Relaxed surfaces of BiBe8Ge8P15 (P1)

Miller indices refer to the conventional cell with roughly a = 6.4 Å, b = 6.4 Å, c = 14.8 Å, alpha = 90.0°, beta = 90.0°, gamma = 109.5°. A slab's termination, or an adsorbate's site, needn't be the most stable one. Unless it was free, the lattice is the bulk crystal's, which may come from another functional.

A (100) slab (16 Be, 2 Bi, 16 Ge and 30 P atoms), relaxed in r2SCAN with the first 32 atoms held:
64
Lattice="6.4341 0 0 -0.0042 14.822 0 0 0 24.4405" pbc="T T F"
Be 0.694 1.85 10.098
Ge 4.355 3.973 10.222
Ge 4.327 11.02 10.237
Ge 1.036 12.932 10.167
Ge 4.371 14.606 10.204
Ge 1.091 5.597 10.26
Be 4.298 7.465 10.259
Be 1.073 9.264 10.258
Bi 2.954 1.868 10.973
P 6.382 7.517 10.953
P 3.156 9.16 10.952
P 0.042 0.023 11.11
P 0.031 3.678 11.104
P 3.259 5.785 11.115
P 0.061 11.013 11.104
P 3.198 12.844 11.15
Be 6.407 3.69 13.339
Be 3.237 5.592 13.29
Ge 0.007 7.423 13.297
Ge 3.235 9.263 13.295
Be 6.413 11.14 13.309
Be 3.292 12.935 13.359
Be 6.372 14.802 13.354
Ge 3.27 1.849 13.573
P 5.387 12.95 13.929
P 2.103 3.849 13.977
P 5.324 5.484 13.982
P 2.091 11.191 13.97
P 2.09 14.674 13.964
P 5.485 1.85 14.095
P 2.201 7.338 14.129
P 5.423 9.359 14.122
Ge 5.406 9.276 6.834
Ge 5.385 1.875 6.911
Ge 2.213 7.474 7.244
Be 2.126 0.024 7.74
Be 2.145 3.682 7.739
Be 5.353 5.619 7.703
Be 2.153 11.123 7.739
Be 5.368 12.965 7.696
P 1.072 12.973 7.842
P 4.281 3.804 7.871
P 1.054 5.523 7.91
P 4.284 11.148 7.913
P 4.271 14.764 7.854
P 1.1 1.861 7.965
P 4.387 7.45 8.063
P 1.066 9.337 8.055
Be 4.866 1.868 16.133
Ge 5.298 12.913 16.242
Ge 2.077 3.877 16.33
Ge 5.354 5.561 16.331
Ge 2.16 11.076 16.313
Ge 2.091 14.669 16.317
Be 2.078 7.383 16.372
Be 5.288 9.325 16.37
P 4.168 7.524 16.647
P 0.947 9.145 16.631
P 4.292 0.054 17.107
P 4.264 3.65 17.161
P 4.287 11.05 17.223
P 1.042 5.719 17.265
P 0.994 12.852 17.295
Bi 0.837 1.851 17.671

A (010) slab (16 Be, 2 Bi, 16 Ge and 30 P atoms), relaxed in r2SCAN with the first 32 atoms held:
64
Lattice="6.4276 0 0 0.0017 14.822 0 0 0 24.5992" pbc="T T F"
P 0.939 1.872 10.511
P 4.23 7.306 10.457
P 1.011 9.339 10.468
P 4.334 3.81 10.614
P 1.11 5.464 10.609
P 4.345 11.145 10.584
P 4.348 14.801 10.595
P 1.065 12.973 10.657
Be 3.177 12.974 10.874
Be 0.068 0.021 11.249
Ge 3.125 1.892 11.222
Be 0.013 3.683 11.272
Be 3.199 5.559 11.286
Ge 6.42 7.4 11.294
Ge 3.197 9.226 11.303
Be 0.044 11.133 11.274
Bi 3.248 12.957 13.296
P 6.353 0.15 13.481
P 6.36 3.633 13.484
P 3.16 5.665 13.482
P 6.364 10.975 13.496
P 3.332 1.98 13.588
P 0.046 7.486 13.639
P 3.28 9.039 13.632
Ge 2.095 3.805 14.348
Ge 5.342 5.561 14.336
Be 2.126 7.36 14.326
Be 5.338 9.232 14.336
Ge 2.048 0.219 14.38
Be 5.383 1.889 14.413
Ge 2.073 10.852 14.367
Ge 5.594 12.975 14.461
Bi 5.342 13.042 6.816
P 5.413 2.069 7.362
P 2.088 3.762 7.362
P 5.296 5.685 7.359
P 2.076 11.065 7.377
P 2.036 0.277 7.853
P 5.409 9.107 7.908
P 2.185 7.565 7.981
Be 0.962 2.114 8.222
Be 4.267 7.353 8.222
Be 1.051 9.35 8.232
Ge 4.204 11.004 8.223
Ge 4.295 0.288 8.261
Ge 4.227 3.836 8.257
Ge 1 5.585 8.265
Ge 1.172 12.985 8.333
P 2.05 7.434 16.531
P 5.379 9.334 16.539
P 5.309 1.869 16.599
P 2.16 0.019 16.683
P 2.151 3.761 16.681
P 5.382 5.508 16.69
P 2.154 11.127 16.673
Be 4.313 0.04 16.825
Be 4.276 3.668 16.848
Be 4.297 11.13 16.832
Be 1.095 12.984 16.847
P 5.395 12.986 16.79
Be 1.094 5.597 16.86
Ge 4.229 7.462 17.32
Ge 1.004 1.888 17.71
Ge 1.037 9.262 17.778
